Relaxed crystal structures

Ba2SrCu3O6 (C2/m), relaxed in r2SCAN:
{"group": "C2/m", "cell": {"a": 9.239, "b": 5.741, "c": 7.194, "beta": 110.31}, "sites": [["Cu", "2a", 0, 0, 0], ["Cu", "4i", 0.1119, 0, 0.3625], ["Sr", "2d", 0.5, 0, 0.5], ["Ba", "4i", 0.7016, 0, 0.1566], ["O", "8j", 0.9693, 0.2266, 0.1866], ["O", "4f", 0.25, 0.25, 0.5]]}

Ba2SrCu3O6 (C2/m), relaxed in HSE06:
{"group": "C2/m", "cell": {"a": 9.183, "b": 5.764, "c": 7.241, "beta": 110.06}, "sites": [["Cu", "2a", 0, 0, 0], ["Cu", "4i", 0.112, 0, 0.362], ["Sr", "2d", 0.5, 0, 0.5], ["Ba", "4i", 0.7009, 0, 0.159], ["O", "8j", 0.9699, 0.2248, 0.186], ["O", "4f", 0.25, 0.25, 0.5]]}
